Relaxed crystal structures

Ba2LaPaO6 (Fm-3m), relaxed in HSE06:
{"group": "Fm-3m", "cell": {"a": 9.025}, "sites": [["Ba", "8c", 0.25, 0.25, 0.25], ["La", "4a", 0, 0, 0], ["Pa", "4b", 0.5, 0.5, 0.5], ["O", "24e", 0.2609, 0, 0]]}

Ba2LuPaO6 (R-3), relaxed in r2SCAN:
{"group": "R-3", "cell": {"a": 6.16, "c": 14.942}, "sites": [["Ba", "6c", 0, 0, 0.2495], ["Lu", "3a", 0, 0, 0], ["Pa", "3b", 0, 0, 0.5], ["O", "18f", 0.2252, 0.336, 0.0841]]}

Ra2BaWO6 (C2/m), relaxed in r2SCAN:
{"group": "I2/m", "cell": {"a": 6.385, "b": 6.201, "c": 8.863, "beta": 91.98}, "sites": [["Ra", "4i", 0.5091, 0, 0.2453], ["Ba", "2a", 0, 0, 0], ["W", "2c", 0, 0, 0.5], ["O", "4i", 0.0775, 0, 0.2911], ["O", "8j", 0.2924, 0.2798, 0.9544]]}

Ra2BaWO6 (C2/m), relaxed in r2SCAN:
{"group": "C2/m", "cell": {"a": 10.744, "b": 6.201, "c": 6.386, "beta": 124.47}, "sites": [["Ra", "4i", 0.2453, 0, 0.7362], ["Ba", "2a", 0, 0, 0], ["W", "2d", 0, 0.5, 0.5], ["O", "4i", 0.2911, 0, 0.2136], ["O", "8j", 0.0456, 0.2799, 0.3381]]}

Ra2BaWO6 (R-3), relaxed in r2SCAN:
{"group": "R-3", "cell": {"a": 6.372, "c": 14.968}, "sites": [["Ra", "6c", 0, 0, 0.2545], ["Ba", "3a", 0, 0, 0], ["W", "3b", 0, 0, 0.5], ["O", "18f", 0.2627, 0.3914, 0.0919]]}
